Relaxed structures from a DFT study of As on Si's site next to interstitial N in Si (Fd-3m)

They can include metastable forms and reference structures, such as a clean host or a free molecule. Learned potentials proposed many of the starting structures, and made any amorphous part.

A periodic cell (AsNSi255, charge +2), relaxed in HSE06:
257
Lattice="-10.8781 10.8781 10.8781 10.8781 -10.8781 10.8781 10.8781 10.8781 -10.8781" pbc="T T T"
Si 10.868 10.882 -10.86
Si 12.236 9.515 -6.813
Si 9.503 12.25 -6.812
Si 8.139 8.149 -5.462
Si 13.6 8.152 -5.462
Si 10.87 10.882 -5.468
Si 5.433 5.437 -5.432
Si 9.521 4.078 -4.078
Si 6.796 6.798 -4.079
Si 12.242 6.784 -4.113
Si 9.501 9.518 -4.126
Si 6.782 12.25 -4.1
Si 4.096 4.111 -4.018
Si 10.837 8.129 -2.788
Si 8.131 10.858 -2.763
Si 5.446 2.727 -2.677
Si 10.879 2.717 -2.717
Si 16.321 2.727 -2.719
Si 8.152 5.432 -2.723
Si 13.592 5.424 -2.748
Si 2.711 5.458 -2.686
Si 5.433 8.155 -2.722
Si 5.439 13.601 -2.722
Si 2.726 16.285 -2.673
Si 12.245 9.46 -1.481
Si 14.96 1.362 -1.363
Si 12.243 4.078 -1.366
Si 9.52 6.789 -1.372
Si 14.959 6.782 -1.41
Si 6.79 9.522 -1.366
Si 4.076 12.24 -1.365
Si 9.458 12.277 -1.448
Si 4.084 1.365 -1.326
Si 9.541 1.362 -1.333
Si 20.384 1.366 -1.334
Si 1.353 4.091 -1.334
Si 6.808 4.088 -1.335
Si 4.08 6.813 -1.341
Si 1.354 14.934 -1.334
Si 4.085 17.663 -1.332
Si 1.354 20.391 -1.326
Si 13.561 8.112 -0.072
As 10.837 10.844 -0.096
Si 5.446 -0.004 0.019
Si 10.894 -0.004 0.014
Si 16.304 0.003 0.009
Si 2.715 2.729 0.018
Si 8.167 2.72 0.012
Si 13.601 2.723 -0.003
Si 5.442 5.449 0.011
Si 10.877 5.435 -0.008
Si 8.155 8.148 -0.024
Si 2.713 8.169 0.008
Si 5.435 10.88 -0.005
Si 2.72 13.582 0.014
Si -0.003 16.307 0.013
Si 5.453 16.301 0.016
Si 2.723 19.027 0.019
Si 4.09 -1.372 1.37
Si 9.53 -1.365 1.367
Si 20.385 -1.362 1.367
Si 1.343 1.375 1.37
Si 6.807 1.36 1.369
Si 12.25 1.362 1.363
Si 17.664 1.366 1.363
Si 4.08 4.089 1.369
Si 9.526 4.081 1.365
Si 14.952 4.088 1.358
Si 1.352 6.81 1.364
Si 6.804 6.807 1.369
Si 12.241 6.789 1.354
Si 4.077 9.526 1.36
Si 9.486 9.488 1.386
Si 1.355 12.226 1.363
Si 6.797 12.233 1.357
Si -1.366 14.948 1.364
Si 4.083 14.945 1.365
Si 1.358 17.667 1.368
Si 2.717 0.002 2.715
Si 8.168 -0.004 2.721
Si 13.599 -0.001 2.724
Si 19.023 0.002 2.717
Si 5.444 2.725 2.718
Si 10.889 2.722 2.718
Si 16.307 2.728 2.721
Si -0.032 2.752 2.714
Si 8.167 5.444 2.719
Si 13.595 5.442 2.727
Si 2.715 5.451 2.718
Si -0.01 8.168 2.721
Si 5.44 8.171 2.716
Si 10.898 8.153 2.72
Si -2.725 10.883 2.723
Si 2.717 10.878 2.723
Si 8.158 10.89 2.729
Si -0.005 13.588 2.719
Si 5.444 13.591 2.726
Si 2.721 16.306 2.72
Si -0.007 19.03 2.717
Si 14.953 -4.084 4.085
Si 6.81 -1.372 4.072
Si 12.243 -1.364 4.08
Si 17.662 -1.361 4.068
Si 4.081 1.361 4.068
Si 9.531 1.359 4.071
Si 14.952 1.365 4.079
Si 1.347 4.092 4.068
Si 6.805 4.085 4.074
Si 12.239 4.081 4.087
Si -1.383 6.816 4.075
Si 4.078 6.812 4.071
Si 9.518 6.803 4.09
Si 1.354 9.524 4.079
Si 6.801 9.516 4.086
Si -1.363 12.236 4.086
Si 4.081 12.231 4.08
Si 1.359 14.945 4.073
Si -4.085 14.951 4.089
Si -1.368 17.668 4.071
Si 4.09 17.663 4.07
Si 12.136 9.386 4.307
Si 8.17 -2.733 5.428
Si 13.594 -2.725 5.444
Si 5.445 -0.002 5.419
Si 10.886 -0.001 5.433
Si 16.306 -0.003 5.432
Si -2.733 2.733 5.422
Si 2.719 2.73 5.414
Si 8.173 2.724 5.42
Si 13.598 2.721 5.445
Si 10.883 5.438 5.449
Si -0.012 5.451 5.426
Si 5.444 5.455 5.42
Si -2.744 8.169 5.434
Si 2.719 8.17 5.431
Si -0.003 10.877 5.445
Si 5.443 10.882 5.445
Si -2.719 13.593 5.449
Si 2.718 13.589 5.434
Si -0.007 16.304 5.423
Si 8.158 8.162 5.45
Si 13.611 8.085 5.574
Si -5.367 10.864 5.572
Si 10.831 10.887 5.553
Si 9.524 -6.804 6.805
Si 6.806 -4.087 6.785
Si 12.237 -4.093 6.798
Si 4.083 -1.369 6.77
Si 9.529 -1.367 6.782
Si 14.953 -1.361 6.799
Si 1.355 1.364 6.76
Si 6.816 1.359 6.763
Si 12.237 1.359 6.8
Si -1.375 4.089 6.781
Si 4.079 4.097 6.763
Si 9.516 4.077 6.8
Si 14.954 4.09 6.799
Si -4.086 6.805 6.803
Si 1.352 6.815 6.779
Si 6.796 6.798 6.801
Si -1.37 9.52 6.8
Si 4.08 9.518 6.8
Si 1.36 12.236 6.8
Si 6.809 12.238 6.802
Si 4.085 14.946 6.782
Si 12.216 6.749 6.88
Si -6.793 9.513 6.868
Si 9.48 9.5 6.866
Si -4.029 12.258 6.879
Si 5.442 -2.72 8.132
Si 2.728 0.017 8.111
Si 8.173 0.005 8.128
Si 0.011 2.732 8.119
Si 5.467 2.747 8.092
Si 2.726 5.461 8.12
Si 10.866 -8.147 8.195
Si 8.157 -5.438 8.158
Si 10.87 -2.726 8.156
Si 13.594 -0.002 8.159
Si 10.878 2.718 8.16
Si -2.72 5.442 8.157
Si 8.161 5.442 8.158
Si -5.425 8.144 8.199
Si 10.868 8.15 8.203
Si -0.004 8.156 8.156
Si 5.438 8.159 8.161
Si -8.157 10.876 8.21
Si -2.688 10.87 8.205
Si 2.721 10.878 8.159
Si 8.134 10.885 8.197
Si 4.117 1.389 9.429
Si 6.792 -6.782 9.525
Si 9.503 -4.075 9.525
Si 6.818 -1.361 9.472
Si 12.233 -1.363 9.514
Si 9.515 1.356 9.512
Si -4.071 4.077 9.517
Si 1.353 4.116 9.465
Si 6.799 4.078 9.506
Si -1.358 6.792 9.522
Si 4.075 6.796 9.514
Si 9.506 6.788 9.543
Si -4.067 9.514 9.546
Si 1.359 9.516 9.515
Si 6.781 9.514 9.539
Si 5.487 0.049 10.788
Si 2.764 2.772 10.756
Si 8.141 -8.143 10.89
Si 5.42 -5.414 10.881
Si 10.862 -5.423 10.89
Si 8.136 -2.701 10.879
Si 10.872 -0.003 10.874
Si -2.709 2.713 10.891
Si 8.157 2.721 10.869
Si 0.013 5.429 10.875
Si 5.437 5.429 10.87
Si -2.706 8.147 10.893
Si 2.717 8.155 10.873
Si 8.145 8.153 10.891
Si 3.905 -1.17 11.987
Si 1.544 1.249 12.024
Si 9.468 -6.749 12.244
Si 6.683 -3.962 12.243
Si 9.508 -1.355 12.237
Si 6.803 1.358 12.233
Si -1.261 3.991 12.24
Si 4.07 4.071 12.234
Si -4.038 6.758 12.246
Si 1.365 6.792 12.237
Si 6.786 6.789 12.243
Si 4.069 9.515 12.238
N 2.68 0.017 12.552
Si 8.082 -5.363 13.593
Si 5.25 -2.528 13.601
Si 0.152 2.559 13.58
Si 5.439 2.713 13.588
Si -2.657 5.377 13.595
Si 2.723 5.431 13.597
Si 8.149 5.429 13.596
Si -5.414 8.133 13.595
Si 0.009 8.15 13.601
Si 5.426 8.152 13.594
Si 2.777 -0.065 14.248
Si 6.778 -6.775 14.95
Si 4.045 -4.044 14.962
Si 6.767 -1.325 14.963
Si -1.321 1.329 14.963
Si 1.396 4.039 14.952
Si -4.058 4.062 14.954
Si -1.341 6.776 14.954
Si 4.216 1.455 15.171
Si 5.428 -5.414 16.312
Si -2.695 2.709 16.314
Si -5.427 5.427 16.307
Si 0.013 5.408 16.308
Si 2.711 2.758 16.421
Si 1.359 1.361 17.743

A periodic cell (AsNSi255), relaxed in HSE06:
257
Lattice="-10.8781 10.8781 10.8781 10.8781 -10.8781 10.8781 10.8781 10.8781 -10.8781" pbc="T T T"
Si 10.873 10.876 -10.876
Si 12.234 9.507 -6.809
Si 9.511 12.234 -6.8
Si 13.593 8.136 -5.46
Si 10.874 10.867 -5.452
Si 5.478 5.435 -5.373
Si 10.873 5.435 -5.437
Si 8.159 8.153 -5.433
Si 8.151 13.598 -5.443
Si 12.235 6.794 -4.08
Si 9.519 9.516 -4.079
Si 6.797 12.235 -4.081
Si 4.083 14.956 -4.077
Si 4.082 4.076 -4.05
Si 6.827 6.803 -4.038
Si 4.069 9.559 -4.041
Si 5.443 2.715 -2.701
Si 2.718 5.44 -2.702
Si 8.177 5.439 -2.692
Si 13.598 5.437 -2.721
Si 5.433 8.165 -2.711
Si 10.879 8.157 -2.717
Si 2.715 10.906 -2.689
Si 8.158 10.877 -2.719
Si 5.444 13.599 -2.716
Si 2.721 16.316 -2.721
Si 9.517 1.357 -1.359
Si 20.392 1.361 -1.355
Si 12.236 4.077 -1.363
Si 6.797 9.522 -1.355
Si 1.36 14.957 -1.362
Si 4.078 1.355 -1.348
Si 1.355 4.079 -1.35
Si 6.803 4.08 -1.348
Si 17.659 4.075 -1.341
Si 4.079 6.803 -1.35
Si 9.532 6.8 -1.343
Si 1.359 9.525 -1.347
Si 4.083 12.255 -1.341
Si 1.358 20.382 -1.343
Si 5.439 -0.004 0.006
Si 10.873 -0.006 0.007
Si 2.716 2.719 0.006
Si 8.162 2.719 0.006
Si 13.596 2.717 -0.004
Si 19.031 2.717 0.007
Si -0.005 5.44 0.008
Si 5.439 5.442 0.006
Si 10.891 5.439 0.009
Si 16.308 5.44 0.009
Si 2.718 8.163 0.008
Si 8.161 8.163 0.002
Si -0.002 10.881 0.007
Si 5.441 10.883 0.007
Si 2.718 13.607 0.009
Si 2.719 19.023 0.009
Si 9.441 -1.283 1.375
Si 1.355 1.357 1.362
Si 6.77 1.388 1.359
Si 12.236 1.358 1.355
Si 17.673 1.352 1.363
Si -1.365 4.079 1.364
Si 4.062 4.096 1.361
Si 9.524 4.081 1.361
Si 14.952 4.076 1.36
Si 1.345 6.813 1.364
Si 6.801 6.803 1.362
Si 12.25 6.801 1.363
Si 4.079 9.523 1.364
Si 9.522 9.524 1.358
Si 1.358 12.242 1.365
Si 6.806 12.241 1.363
Si 4.082 14.962 1.36
Si 1.357 17.664 1.363
Si 2.716 -0.005 2.716
Si 8.108 0.05 2.737
Si 13.588 -0.013 2.711
Si 19.03 -0.008 2.723
Si -0.005 2.717 2.721
Si 5.418 2.74 2.719
Si 10.884 2.721 2.717
Si 16.308 2.711 2.718
Si 8.163 5.442 2.717
Si 13.609 5.442 2.721
Si 2.705 5.453 2.721
Si -0.016 8.174 2.721
Si 5.441 8.163 2.721
Si 10.885 8.164 2.713
Si 2.719 10.884 2.723
Si 8.166 10.884 2.723
Si -0.006 13.597 2.724
Si 5.447 13.606 2.718
Si 2.716 16.305 2.721
Si -0.006 19.029 2.713
Si 9.518 -4.054 4.072
Si 6.787 -1.36 4.077
Si 12.212 -1.36 4.072
Si 17.671 -1.377 4.079
Si 14.949 1.347 4.08
Si 4.074 1.359 4.072
Si 9.518 1.371 4.077
Si 1.353 4.081 4.077
Si 6.799 4.084 4.072
Si 12.253 4.078 4.07
Si 17.668 4.075 4.077
Si -1.366 6.804 4.08
Si 4.077 6.805 4.077
Si 9.529 6.802 4.069
Si 1.354 9.524 4.08
Si 6.802 9.525 4.078
Si -1.372 12.243 4.081
Si 4.083 12.246 4.077
Si 1.357 14.95 4.087
Si -1.363 17.672 4.08
Si 4.08 17.661 4.07
Si 15.016 -4.006 4.247
Si 8.157 -2.709 5.438
Si 5.431 -0.005 5.43
Si 10.867 0.001 5.438
Si 16.314 -0.006 5.44
Si 2.716 2.718 5.43
Si 8.163 2.727 5.43
Si 13.601 2.717 5.44
Si -5.433 5.44 5.446
Si -0.005 5.442 5.437
Si 5.44 5.442 5.43
Si 10.9 5.443 5.418
Si -2.723 8.166 5.441
Si 2.716 8.163 5.437
Si 8.169 8.163 5.426
Si -0.008 10.881 5.441
Si 5.438 10.885 5.436
Si -2.74 13.606 5.43
Si 2.718 13.591 5.446
Si 5.441 16.313 5.44
Si 10.827 -5.418 5.501
Si 13.576 -2.669 5.501
Si 9.477 -6.789 6.837
Si 6.799 -4.081 6.798
Si 12.229 -4.071 6.83
Si 4.077 -1.392 6.766
Si 9.517 -1.359 6.805
Si 1.357 1.345 6.775
Si 6.808 1.35 6.775
Si 12.239 1.359 6.798
Si -1.368 4.082 6.791
Si 4.083 4.075 6.784
Si 9.55 4.081 6.766
Si -4.071 6.8 6.808
Si 1.363 6.795 6.796
Si 6.813 6.801 6.775
Si 12.242 6.801 6.798
Si -1.358 9.516 6.805
Si 4.076 9.526 6.791
Si 9.52 9.517 6.8
Si -4.084 12.242 6.8
Si 1.358 12.229 6.808
Si 6.801 12.239 6.797
Si -1.371 14.957 6.796
Si 4.08 14.953 6.801
Si 2.713 -0.047 8.105
Si -0.008 2.703 8.124
Si 5.453 2.705 8.125
Si 2.727 5.431 8.148
Si 8.205 5.445 8.105
Si 5.455 8.166 8.124
Si 10.871 -8.154 8.167
Si 8.13 -5.435 8.189
Si 5.438 -2.721 8.153
Si 10.87 -2.712 8.178
Si 8.157 0.001 8.157
Si 10.879 2.72 8.153
Si -2.704 5.446 8.176
Si -5.439 8.164 8.156
Si 0.006 8.152 8.161
Si 10.879 8.157 8.161
Si -8.159 10.859 8.186
Si -2.721 10.879 8.157
Si 2.712 10.862 8.176
Si 8.159 10.878 8.159
Si -0.006 13.597 8.156
Si 5.437 13.592 8.162
Si 4.103 1.28 9.428
Si 6.878 4.055 9.428
Si 4.079 -4.08 9.516
Si 9.511 -4.079 9.532
Si 1.361 -1.36 9.516
Si 6.803 -1.366 9.516
Si -1.357 1.361 9.513
Si 9.524 1.355 9.516
Si 1.361 4.037 9.474
Si -4.07 4.08 9.522
Si -6.797 6.8 9.515
Si -1.328 6.797 9.544
Si 4.121 6.797 9.474
Si 9.518 6.797 9.516
Si -4.077 9.519 9.52
Si 1.361 9.486 9.544
Si 6.797 9.515 9.513
Si 4.078 12.228 9.522
Si 2.736 2.608 10.747
Si 5.55 5.422 10.747
Si 2.723 -2.717 10.875
Si 8.155 -2.718 10.885
Si 0.004 0.008 10.879
Si 5.442 -0.007 10.868
Si -2.71 2.719 10.883
Si 8.165 2.716 10.868
Si -5.437 5.44 10.874
Si 0.03 5.394 10.873
Si 10.875 5.435 10.875
Si 2.764 8.128 10.873
Si -2.714 8.163 10.885
Si 8.15 8.154 10.879
Si 5.439 10.868 10.883
Si 4.118 4.04 11.937
Si 1.719 6.439 12.124
Si 6.794 -4.078 12.243
Si 4.082 -1.357 12.236
Si 9.498 -1.34 12.242
Si 1.382 1.366 12.226
Si 6.758 1.4 12.231
Si -1.344 4.076 12.244
Si 9.515 4.076 12.236
Si -4.078 6.8 12.233
Si 6.792 6.776 12.226
Si -6.801 9.512 12.239
Si 4.082 9.502 12.244
Si 9.512 9.514 12.236
N 2.966 5.192 12.453
As 0.009 8.149 13.469
Si 8.152 -5.44 13.601
Si 5.439 -2.714 13.602
Si 2.721 0.003 13.596
Si 8.129 0.029 13.591
Si 0.026 2.729 13.603
Si 5.362 2.796 13.556
Si -2.707 5.448 13.589
Si 8.155 5.437 13.596
Si 5.429 8.132 13.603
Si -5.441 8.152 13.595
Si 2.515 5.643 14.064
Si 4.066 1.386 14.945
Si 6.772 4.092 14.945
Si 4.086 -4.077 14.965
Si 1.364 -1.357 14.958
Si 6.793 -1.348 14.959
Si -1.343 1.365 14.957
Si -4.067 4.087 14.958
Si 1.286 4.02 15.125
Si 2.723 -2.715 16.319
Si 0.005 -0.001 16.324
Si 5.43 0.02 16.308
Si -2.714 2.722 16.318
Si 2.723 2.68 16.383
Si 4.079 -1.349 17.674
Si 1.355 1.331 17.718

A periodic cell (AsNSi255, charge +2), relaxed in DD-r2SCAN (8.5% exact exchange):
257
Lattice="-10.8755 10.8755 10.8755 10.8755 -10.8755 10.8755 10.8755 10.8755 -10.8755" pbc="T T T"
Si 10.867 10.879 -10.859
Si 12.234 9.513 -6.812
Si 9.502 12.247 -6.812
Si 8.139 8.147 -5.461
Si 13.598 8.15 -5.462
Si 10.868 10.879 -5.468
Si 5.434 5.435 -5.433
Si 9.52 4.077 -4.078
Si 6.796 6.796 -4.08
Si 12.24 6.782 -4.114
Si 9.5 9.516 -4.126
Si 6.782 12.246 -4.101
Si 4.097 4.11 -4.02
Si 10.837 8.128 -2.788
Si 8.13 10.856 -2.764
Si 5.447 2.727 -2.678
Si 10.878 2.716 -2.718
Si 16.318 2.726 -2.72
Si 8.152 5.431 -2.724
Si 13.59 5.422 -2.749
Si 2.712 5.456 -2.687
Si 5.434 8.153 -2.722
Si 5.439 13.598 -2.723
Si 2.727 16.281 -2.674
Si 12.243 9.458 -1.481
Si 9.456 12.274 -1.45
Si 12.241 4.078 -1.367
Si 9.519 6.787 -1.373
Si 14.957 6.78 -1.411
Si 6.79 9.519 -1.367
Si 4.076 12.237 -1.366
Si 4.084 1.364 -1.327
Si 9.54 1.362 -1.335
Si 20.38 1.366 -1.335
Si 1.354 4.089 -1.335
Si 6.808 4.087 -1.336
Si 4.08 6.811 -1.342
Si 1.355 14.931 -1.336
Si 4.085 17.658 -1.333
Si 1.355 20.386 -1.327
Si 13.559 8.111 -0.073
As 10.835 10.844 -0.098
Si 5.446 -0.004 0.018
Si 10.893 -0.004 0.012
Si 16.302 0.002 0.008
Si 2.716 2.728 0.016
Si 8.167 2.719 0.011
Si 13.599 2.722 -0.005
Si 5.442 5.448 0.009
Si 10.876 5.434 -0.009
Si 8.155 8.147 -0.025
Si 2.714 8.167 0.006
Si 5.435 10.877 -0.006
Si 2.721 13.579 0.012
Si -0.002 16.303 0.011
Si 2.724 19.023 0.018
Si 9.529 -1.365 1.365
Si 20.382 -1.362 1.365
Si 1.345 1.375 1.368
Si 6.807 1.36 1.367
Si 12.248 1.361 1.361
Si 17.661 1.366 1.362
Si 4.081 4.088 1.367
Si 9.525 4.081 1.363
Si 14.95 4.087 1.356
Si 1.353 6.808 1.363
Si 6.803 6.805 1.368
Si 12.24 6.788 1.353
Si 4.077 9.524 1.358
Si 9.486 9.486 1.385
Si 1.356 12.223 1.361
Si 6.797 12.23 1.355
Si -1.364 14.944 1.362
Si 4.083 14.941 1.364
Si 1.359 17.663 1.366
Si 2.718 0.002 2.713
Si 8.167 -0.004 2.719
Si 13.597 -0.001 2.721
Si 19.02 0.002 2.714
Si 5.444 2.724 2.716
Si 10.888 2.721 2.716
Si 16.304 2.727 2.719
Si -0.03 2.75 2.712
Si 2.716 5.449 2.716
Si 8.167 5.443 2.717
Si 13.593 5.441 2.724
Si -0.009 8.166 2.719
Si 5.44 8.168 2.714
Si 10.898 8.153 2.718
Si 2.718 10.875 2.72
Si 8.158 10.887 2.726
Si -0.004 13.585 2.717
Si 5.444 13.587 2.723
Si 2.722 16.302 2.718
Si -0.006 19.026 2.715
Si 14.951 -4.084 4.082
Si 6.81 -1.371 4.07
Si 12.242 -1.364 4.077
Si 17.659 -1.361 4.066
Si 4.081 1.361 4.066
Si 9.53 1.359 4.069
Si 14.949 1.364 4.077
Si 1.349 4.091 4.066
Si 6.805 4.085 4.072
Si 12.237 4.08 4.084
Si -1.381 6.815 4.072
Si 4.079 6.81 4.069
Si 9.518 6.802 4.087
Si 1.355 9.522 4.076
Si 6.801 9.514 4.083
Si -1.361 12.233 4.084
Si 4.081 12.228 4.077
Si -4.083 14.947 4.086
Si 1.36 14.942 4.07
Si -1.366 17.664 4.069
Si 12.139 9.389 4.301
Si 8.17 -2.733 5.425
Si 13.592 -2.725 5.441
Si 5.445 -0.002 5.417
Si 10.885 -0.001 5.43
Si 16.303 -0.003 5.429
Si -2.731 2.732 5.42
Si 2.719 2.73 5.411
Si 8.173 2.723 5.418
Si 13.596 2.721 5.442
Si -0.011 5.45 5.423
Si 10.881 5.437 5.446
Si 5.444 5.453 5.417
Si -2.741 8.167 5.432
Si 2.72 8.168 5.428
Si 8.157 8.16 5.447
Si -0.002 10.874 5.442
Si 5.443 10.879 5.442
Si -2.717 13.59 5.446
Si 2.719 13.585 5.431
Si -0.006 16.3 5.42
Si 10.83 10.884 5.55
Si 13.608 8.084 5.57
Si -5.365 10.862 5.568
Si 9.523 -6.803 6.801
Si 6.806 -4.086 6.782
Si 12.235 -4.092 6.795
Si 4.083 -1.369 6.767
Si 9.528 -1.366 6.779
Si 14.951 -1.361 6.796
Si 1.356 1.363 6.757
Si 6.815 1.359 6.761
Si 12.236 1.359 6.797
Si -1.373 4.088 6.778
Si 4.08 4.096 6.76
Si 9.515 4.076 6.797
Si 14.952 4.089 6.796
Si -4.084 6.804 6.8
Si 1.353 6.813 6.775
Si 6.796 6.796 6.798
Si -1.369 9.518 6.797
Si 4.08 9.516 6.797
Si 1.361 12.233 6.797
Si 6.809 12.235 6.798
Si 4.086 14.942 6.779
Si 12.215 6.748 6.876
Si -6.79 9.51 6.865
Si 9.48 9.497 6.862
Si -4.028 12.255 6.875
Si 5.442 -2.719 8.129
Si 2.728 0.016 8.108
Si 8.172 0.005 8.124
Si 0.012 2.731 8.116
Si 5.466 2.746 8.089
Si 2.727 5.46 8.117
Si 10.865 -8.145 8.192
Si 8.156 -5.437 8.154
Si 10.869 -2.725 8.153
Si 13.592 -0.002 8.155
Si 10.876 2.717 8.156
Si -2.718 5.44 8.154
Si 8.16 5.44 8.155
Si -5.423 8.142 8.197
Si 10.867 8.147 8.2
Si -0.003 8.154 8.152
Si 5.438 8.157 8.157
Si -8.154 10.873 8.206
Si -2.687 10.868 8.201
Si 2.721 10.876 8.155
Si 8.134 10.882 8.193
Si 4.117 1.388 9.425
Si 6.792 -6.781 9.52
Si 9.502 -4.074 9.521
Si 6.818 -1.361 9.468
Si 12.231 -1.363 9.51
Si 9.514 1.355 9.509
Si -4.069 4.076 9.513
Si 1.354 4.116 9.461
Si 6.798 4.076 9.503
Si -1.357 6.791 9.518
Si 4.076 6.794 9.51
Si 9.505 6.786 9.539
Si -4.065 9.511 9.543
Si 1.36 9.514 9.511
Si 6.781 9.511 9.535
Si 4.082 12.237 9.511
Si 5.486 0.048 10.784
Si 2.764 2.771 10.752
Si 8.14 -8.141 10.886
Si 5.42 -5.413 10.876
Si 10.861 -5.422 10.886
Si 8.136 -2.701 10.874
Si 10.871 -0.003 10.87
Si -2.708 2.712 10.886
Si 8.156 2.72 10.865
Si -5.423 5.421 10.89
Si 0.014 5.428 10.871
Si 5.436 5.427 10.866
Si -2.704 8.145 10.889
Si 2.718 8.152 10.869
Si 8.145 8.151 10.887
Si 3.905 -1.17 11.983
Si 1.543 1.251 12.018
Si 9.468 -6.748 12.239
Si 6.685 -3.964 12.237
Si 9.507 -1.355 12.233
Si 6.801 1.357 12.228
Si -1.261 3.991 12.235
Si 4.07 4.069 12.23
Si -4.036 6.757 12.241
Si 1.366 6.79 12.232
Si 6.785 6.787 12.238
Si -6.785 9.504 12.244
Si 4.07 9.513 12.234
N 2.68 0.019 12.54
Si 8.083 -5.363 13.588
Si 5.253 -2.53 13.595
Si 8.152 0.005 13.596
Si 0.152 2.559 13.574
Si 5.438 2.711 13.585
Si -2.656 5.376 13.591
Si 2.723 5.43 13.592
Si 8.148 5.427 13.592
Si -5.412 8.131 13.59
Si 0.01 8.148 13.596
Si 5.426 8.15 13.589
Si 2.78 -0.068 14.236
Si 6.778 -6.774 14.946
Si 1.396 4.037 14.946
Si -4.056 4.06 14.949
Si -6.785 6.783 14.943
Si -1.339 6.775 14.949
Si 4.046 -4.044 14.957
Si 6.767 -1.325 14.958
Si -1.319 1.328 14.957
Si 4.212 1.45 15.163
Si 5.428 -5.413 16.307
Si -2.693 2.708 16.308
Si -5.424 5.426 16.301
Si 0.014 5.406 16.303
Si 2.712 2.757 16.415
Si 1.36 1.361 17.737
